Relaxed point defects in WS3Na (P-1)

Each is one defect in a periodic cell, named by the atoms that it adds and removes. Nearby atoms may have rearranged, and its site needn't be the most stable one. Unless it was free, the lattice is the bulk crystal's, which may come from another functional.

One W vacancy (Na12S36W11), relaxed in r2SCAN+rVV10:
59
Lattice="-7.5531 -5.8053 -6.0176 10.8784 -5.0733 -0.3067 -15.7289 -12.6529 0.4053" pbc="T T T"
S -6.194 -16.268 -6.058
S -1.367 -12.214 -6.063
S -7.653 -12.718 -5.968
S -6.152 -6.328 -5.963
S -9.141 -18.558 -5.854
S -13.845 -13.032 -5.77
S -15.486 -19.031 -5.73
W -4.337 -16.784 -4.767
S -3.254 -14.918 -4.665
Na 1.157 -12.511 -4.744
W -2.731 -10.901 -4.75
W -10.534 -17.224 -4.589
W -8.931 -11.327 -4.645
S -1.673 -9.026 -4.613
W -16.803 -17.615 -4.475
S -15.674 -15.775 -4.45
S -9.457 -15.355 -4.503
S -7.753 -9.522 -4.512
S 3.477 -10.142 -4.357
Na -4.111 -7.456 -4.242
Na -5.664 -13.649 -3.889
Na -13.449 -19.884 -3.831
Na -11.877 -13.995 -3.843
Na -18.048 -14.354 -3.657
S -2.814 -4.969 -3.206
S -6.056 -16.799 -3.092
S -4.456 -11.079 -3.082
S 1.813 -10.228 -3.055
S -10.676 -11.446 -2.999
S -0.127 -6.189 -2.984
S -12.272 -17.254 -2.915
S -1.695 -12.148 -2.902
S -7.987 -12.612 -2.77
S -9.593 -18.496 -2.723
S -14.264 -13.037 -2.688
S -6.279 -6.085 -2.544
Na 5.956 -8.717 -2.125
Na -8.379 -15.898 -1.754
Na -13.01 -10.483 -1.804
Na -6.85 -10.121 -1.769
Na -0.752 -9.557 -1.823
Na -14.613 -16.288 -1.742
S 3.321 -7.686 -1.543
S -1.263 -2.336 -1.456
S -9.136 -8.448 -1.435
S -3.079 -8.031 -1.437
W 4.402 -5.831 -1.432
W -1.873 -6.24 -1.317
S -4.451 -14.17 -1.21
W -3.41 -12.272 -1.213
S -10.851 -14.497 -1.142
W -9.723 -12.655 -1.102
W -8.091 -6.587 -1.094
W -15.991 -13.056 -0.99
S 3.035 -4.507 -0.119
S -4.775 -10.902 0.044
S -3.147 -4.86 0.014
S -6.373 -16.872 0.068
S -11.029 -11.231 0.152
